Relaxed surfaces of K2Cu2GeSe4 (Ibam)

Miller indices refer to the conventional cell with roughly a = 5.5 Å, b = 11.6 Å, c = 13.4 Å. A slab's termination, or an adsorbate's site, needn't be the most stable one. Unless it was free, the lattice is the bulk crystal's, which may come from another functional.

A (101) slab (12 Cu, 6 Ge, 12 K and 24 Se atoms), relaxed in r2SCAN+rVV10 with the first 24 atoms held:
54
Lattice="9.3261 0 0 -2.0403 9.1002 0 0 0 31.6131" pbc="T T F"
K 8.187 2.751 12.107
Se 5.827 8.427 12.624
Se 2.113 3.934 12.848
Se 0.362 9.017 13.696
Se 5.975 4.524 13.921
K 5.655 1.1 14.437
Cu 1.709 2.062 14.539
Ge 3.679 4.522 14.539
Cu 5.648 6.981 14.539
K -0.093 5.702 14.641
Se 3.179 6.763 15.158
Se 8.791 2.269 15.383
Se 3.448 2.866 16.231
Se 7.02 7.473 16.455
K 0.965 8.533 16.972
Ge 8.56 0.613 17.074
Cu 1.203 3.073 17.074
Cu 4.55 7.254 17.074
K 6.584 4.035 17.176
Se 6.264 0.611 17.693
Se 0.51 5.218 17.917
Se 0.799 1.201 18.765
Se 4.371 5.808 18.989
K 4.052 2.384 19.506
Se 3.757 2.472 7.752
Se 7.539 3.351 8.749
K 5.27 9.045 9.123
Ge 5.256 3.283 9.329
K 1.427 4.263 9.287
Cu 3.096 1.391 9.753
Se 4.753 5.565 10
Cu 7.183 5.29 10.087
Se 0.932 0.859 10.198
Se 5.094 1.628 11.125
Se -0.502 6.241 11.353
K 2.605 7.316 11.899
Ge -1.2 8.429 11.99
Cu 5.831 6.025 12.072
Cu 2.972 1.799 12.218
Cu -0.06 3.336 19.395
Cu 4.367 8.21 19.541
Ge 2.072 5.806 19.623
K 7.593 6.92 19.714
Se 1.374 7.994 20.26
Se 7.145 3.507 20.488
Se 1.981 4.276 21.415
Cu 3.015 8.945 21.526
Se 5.445 8.67 21.613
Cu -0.184 3.744 21.86
K 1.485 0.872 22.327
Ge 6.983 1.852 22.285
K 4.928 5.19 22.49
Se 4.7 1.784 22.864
Se 8.482 2.663 23.861

A (110) slab (12 Cu, 6 Ge, 12 K and 24 Se atoms), relaxed in r2SCAN+rVV10:
54
Lattice="9.3261 0 0 -0.4369 9.3159 0 0 0 29.3564" pbc="T T F"
K 8.595 9.007 7.682
Se 5.47 2.68 7.891
Se 2.421 5.59 7.891
K 5.639 5.91 8.906
Cu 4.751 0.678 8.963
Cu 0.454 4.777 8.963
Se 2.579 0.015 9.102
Se -0.106 2.577 9.102
Ge 6.928 2.326 9.674
Ge 1.998 7.03 9.674
Se 8.971 6.698 10.196
Se 6.27 9.275 10.196
K 3.112 3.261 10.273
Cu 8.742 4.522 11.231
Cu 4.108 8.945 11.231
Se 6.385 3.832 11.449
Se 3.528 6.558 11.449
K 0.484 0.507 11.667
K 6.81 7.137 12.735
Se 3.722 1.087 12.935
Se 0.912 3.768 12.935
Cu 7.744 3.248 13.358
Cu 2.882 7.888 13.358
K 4.17 4.37 13.92
Se 7.574 0.984 14.151
Se 0.628 7.612 14.151
Ge 5.279 0.652 14.678
Ge 0.404 5.303 14.678
Se 7.434 4.971 15.205
Se 4.617 7.659 15.205
K 1.512 1.585 15.436
Cu 7.264 2.707 15.999
Cu 2.363 7.383 15.999
Se 4.771 2.187 16.422
Se 1.961 4.868 16.422
K 7.762 8.134 16.622
K 5.198 5.448 17.689
Se 8.623 2.123 17.907
Se 1.717 8.713 17.907
Cu 6.266 1.433 18.126
Cu 1.138 6.326 18.126
K 2.571 2.694 19.083
Se 8.301 5.996 19.16
Se 5.601 8.573 19.16
Ge 8.08 3.63 19.682
Ge 3.247 8.241 19.682
Se 5.788 3.379 20.255
Se 3.104 5.94 20.255
K 0.043 0.045 20.45
Cu 5.228 1.178 20.394
Cu 0.932 5.277 20.394
Se 3.262 0.366 21.466
Se 0.212 3.275 21.466
K 5.977 6.264 21.674

A (112) slab (12 Cu, 6 Ge, 12 K and 24 Se atoms), relaxed in r2SCAN+rVV10:
54
Lattice="9.3261 0 0 3.6437 11.5548 0 0 0 28.0355" pbc="T T F"
Se 3.173 0.438 7.769
K 5.462 2.692 8.494
Se 2.302 4.339 8.51
Cu 2.301 2.159 9.154
Se 7.826 5.215 9.383
Se 10.532 7.869 9.466
K 4.448 6.555 9.655
Cu 8.134 7.581 9.685
Ge 10.131 5.548 9.9
Ge 7.223 11.286 9.934
Se 6.54 9.038 10.427
K 3.371 10.233 10.407
Se 5.887 0.017 10.548
Cu 9.471 9.167 11.155
Se 2.021 1.031 11.295
Cu 2.719 3.343 11.301
K 8.139 2.468 11.444
Se 5.004 3.885 11.744
Se 10.332 4.85 12.195
K 7.183 6.25 12.625
Se 3.92 7.665 12.773
Cu 9.741 11.188 12.908
Cu 3.228 5.366 12.953
Se 9.381 8.67 13.481
K 6.149 10.044 13.559
Se 12.189 11.206 13.594
Ge 5.224 3.154 13.997
Ge 11.682 8.929 14.039
Se 4.717 0.877 14.441
K 1.431 2.039 14.477
Se 7.525 3.413 14.554
Cu 7.165 0.894 15.127
Cu 4.352 6.716 15.082
Se 3.661 4.417 15.262
K 9.723 5.833 15.411
Se 6.575 7.232 15.841
Se 11.902 8.198 16.292
K 8.767 9.615 16.591
Cu 4.861 8.739 16.734
Se 5.559 11.052 16.74
Cu 7.436 2.916 16.88
Se 7.376 0.511 17.488
K 4.209 1.85 17.629
Se 1.04 3.045 17.609
Ge 0.357 0.796 18.101
Ge 6.775 6.535 18.136
Cu 8.773 4.502 18.35
K 3.132 5.528 18.38
Se 6.374 4.214 18.57
Se 9.08 6.868 18.652
Cu 5.279 9.924 18.882
Se 5.278 7.744 19.526
K 11.444 9.391 19.541
Se 0.763 0.09 20.266

A (010) slab (8 Cu, 4 Ge, 8 K and 16 Se atoms), relaxed in r2SCAN+rVV10:
36
Lattice="5.4687 0 0 0 13.4945 0 0 0 26.7439" pbc="T T F"
Cu 0 3.374 8.813
Cu 0 10.121 8.813
K 4.285 0 8.98
Se 1.601 1.845 8.993
Se 3.867 4.902 8.993
K 1.184 6.747 8.98
Se 3.867 8.592 8.993
Se 1.601 11.649 8.993
Ge 2.734 3.374 10.418
Ge 2.734 10.121 10.418
K 1.26 0 11.896
Se 3.98 1.966 11.884
Se 1.489 4.782 11.884
K 4.209 6.747 11.896
Se 1.489 8.713 11.884
Se 3.98 11.529 11.884
Cu 0 3.374 13.132
Cu 0 10.121 13.132
Cu 2.734 3.374 13.612
Cu 2.734 10.121 13.612
K 3.994 0 14.848
K 1.474 6.747 14.848
Se 1.246 1.966 14.86
Se 4.223 4.782 14.86
Se 4.223 8.713 14.86
Se 1.246 11.529 14.86
Ge 0 3.374 16.326
Ge 0 10.121 16.326
K 1.551 0 17.764
Se 4.336 1.845 17.751
Se 1.133 4.902 17.751
K 3.918 6.747 17.764
Se 1.133 8.592 17.751
Se 4.336 11.649 17.751
Cu 2.734 3.374 17.931
Cu 2.734 10.121 17.931

A (001) slab (8 Cu, 4 Ge, 8 K and 16 Se atoms), relaxed in r2SCAN+rVV10:
36
Lattice="5.4687 0 0 0 11.6575 0 0 0 29.0545" pbc="T T F"
K 1.179 4.335 8.293
K 1.555 10.164 8.293
Se 1.229 1.403 9.685
Se 1.505 7.232 9.685
Se 3.953 4.263 9.766
Se 4.25 10.091 9.766
Ge 5.414 0.005 11.112
Ge 2.789 5.834 11.112
Cu 2.668 2.616 11.176
Cu 0.067 8.445 11.176
Cu 0.017 3.087 11.253
Cu 2.717 8.915 11.253
Se 4.193 1.408 12.59
Se 1.502 4.422 12.562
Se 4.01 7.237 12.59
Se 1.233 10.251 12.562
K 1.466 1.443 14.531
K 4.2 4.386 14.523
K 1.268 7.271 14.531
K 4.003 10.215 14.523
Se 4.236 1.406 16.493
Se 1.459 4.421 16.464
Se 3.967 7.235 16.493
Se 1.276 10.249 16.464
Cu 2.752 2.742 17.802
Cu 5.451 8.571 17.802
Cu 5.402 3.213 17.878
Ge 2.68 5.824 17.943
Cu 2.801 9.041 17.878
Ge 0.055 11.653 17.943
Se 1.218 1.566 19.289
Se 1.516 7.395 19.289
Se 3.963 4.426 19.369
Se 4.24 10.255 19.369
K 3.914 1.494 20.762
K 4.289 7.322 20.762

A (011) slab (8 Cu, 4 Ge, 8 K and 16 Se atoms), relaxed in r2SCAN+rVV10:
36
Lattice="5.4687 0 0 2.7344 8.9163 0 0 0 32.8449" pbc="T T F"
Se 3.852 3.652 7.554
Cu 5.479 4.858 8.495
K 4.319 0.595 8.657
Ge 2.749 3.879 9.61
Se 7.029 5.981 9.655
Se 1.537 1.815 9.947
K 4.238 7.366 11.061
Se 3.964 3.972 11.696
Cu 5.491 2.119 11.802
Cu 2.723 1.823 12.165
Se 6.962 8.842 12.196
K 6.726 5.416 13.047
Se 1.244 2.065 14.051
Ge 5.469 0.042 14.217
Se 3.975 6.927 14.38
K 3.989 3.53 15.319
Se 4.226 0.182 16.238
Cu 5.48 7.202 16.237
Se 6.712 5 16.607
Cu 2.723 6.896 16.608
K 1.479 1.652 17.526
Se 4.228 7.171 18.465
Ge 5.468 5.14 18.628
Se 4.224 3.117 18.794
K 6.946 8.682 19.798
Se 6.709 5.257 20.649
Cu 2.746 3.359 20.68
Cu 5.447 3.063 21.042
Se 1.505 1.21 21.149
K 3.965 6.733 21.784
Se 3.931 3.368 22.898
Ge 2.72 1.303 23.235
Se 6.643 8.117 23.19
K 6.619 4.587 24.188
Cu 5.458 0.325 24.35
Se 1.617 1.53 25.291

A (110) slab (20 Cu, 10 Ge, 20 K and 40 Se atoms), relaxed in r2SCAN+rVV10 with the first 34 atoms held:
90
Lattice="9.3261 0 0 -0.4369 9.3159 0 0 0 39.2584" pbc="T T F"
Se 7.43 4.968 15.196
Se 4.614 7.655 15.196
K 1.511 1.583 15.406
Cu 7.251 2.713 16.017
Cu 2.37 7.371 16.017
Se 4.782 2.192 16.417
Se 1.966 4.879 16.417
K 7.75 8.122 16.625
K 5.218 5.469 17.682
Se 8.623 2.083 17.891
Se 1.676 8.711 17.891
Cu 6.154 1.562 18.291
Cu 1.272 6.22 18.291
K 2.568 2.692 18.902
Se 8.354 5.936 19.111
Se 5.538 8.623 19.111
Ge 8.123 3.626 19.629
Ge 3.242 8.284 19.629
Se 5.827 3.287 20.147
Se 3.011 5.975 20.147
K 8.797 9.219 20.357
Cu 5.648 1.032 20.968
Cu 0.766 5.69 20.968
Se 3.179 0.512 21.368
Se 0.362 3.199 21.368
K 6.147 6.442 21.576
K 3.615 3.788 22.633
Se 7.02 0.402 22.842
Se 0.073 7.031 22.842
Cu 8.995 4.54 23.242
Cu 4.113 9.198 23.242
K 0.965 1.011 23.853
Se 6.751 4.255 24.062
Se 3.934 6.943 24.062
K 8.596 9.009 7.676
Se 5.47 2.681 7.888
Se 2.421 5.59 7.888
K 5.64 5.91 8.91
Cu 4.75 0.678 8.96
Cu 0.455 4.777 8.96
Se 2.578 0.015 9.098
Se -0.106 2.576 9.098
Ge 6.928 2.324 9.672
Ge 1.997 7.03 9.672
Se 8.968 6.699 10.19
Se 6.271 9.272 10.19
K 3.111 3.261 10.27
Cu 8.738 4.524 11.227
Cu 4.11 8.94 11.227
Se 6.386 3.825 11.45
Se 3.522 6.558 11.45
K 0.483 0.507 11.664
K 6.811 7.138 12.731
Se 3.728 1.087 12.93
Se 0.911 3.775 12.93
Cu 7.75 3.241 13.356
Cu 2.874 7.893 13.356
K 4.168 4.368 13.917
Se 7.58 0.982 14.162
Se 0.626 7.618 14.162
Ge 5.282 0.65 14.679
Ge 0.401 5.307 14.679
Ge 6.52 1.945 24.58
Ge 1.637 6.604 24.58
Se 4.222 1.613 25.096
Se 1.413 4.293 25.096
K 7.197 7.542 25.341
Cu 8.491 4.017 25.902
Cu 3.615 8.67 25.902
Se 8.073 1.507 26.328
Se 1.127 8.135 26.328
K 4.554 4.772 26.528
K 1.992 2.088 27.595
Se 7.843 5.352 27.808
Se 4.979 8.085 27.808
Cu 7.255 2.97 28.031
Cu 2.627 7.386 28.031
K 8.254 8.65 28.989
Se 5.094 2.639 29.069
Se 2.397 5.212 29.069
Ge 4.873 0.271 29.587
Ge 0.042 4.881 29.587
Se 2.582 0.018 30.16
Se -0.103 2.58 30.16
Cu 7.051 1.916 30.298
K 5.725 6 30.348
Cu 1.584 7.133 30.298
Se 8.943 6.321 31.37
Se 5.895 9.23 31.37
K 2.769 2.902 31.582
